Relaxed crystal structures

Ba2Tl (I4/mmm), relaxed in optB86b-vdW:
{"group": "I4/mmm", "cell": {"a": 4.287, "c": 14.665}, "sites": [["Ba", "4e", 0, 0, 0.3679], ["Tl", "2a", 0, 0, 0]]}

Au2Be (I4/mmm), relaxed in optB86b-vdW:
{"group": "I4/mmm", "cell": {"a": 2.915, "c": 10.111}, "sites": [["Au", "4e", 0, 0, 0.358], ["Be", "2a", 0, 0, 0]]}

Mg2Rh (I4/mmm), relaxed in optB86b-vdW:
{"group": "I4/mmm", "cell": {"a": 3.188, "c": 10.002}, "sites": [["Mg", "4e", 0, 0, 0.3558], ["Rh", "2a", 0, 0, 0]]}

Ba2Hg (I4/mmm), relaxed in optB86b-vdW:
{"group": "I4/mmm", "cell": {"a": 4.171, "c": 14.858}, "sites": [["Ba", "4e", 0, 0, 0.3693], ["Hg", "2a", 0, 0, 0]]}

BaHg (Pm-3m), relaxed in optB86b-vdW:
{"group": "Pm-3m", "cell": {"a": 4.121}, "sites": [["Ba", "1a", 0, 0, 0], ["Hg", "1b", 0.5, 0.5, 0.5]]}
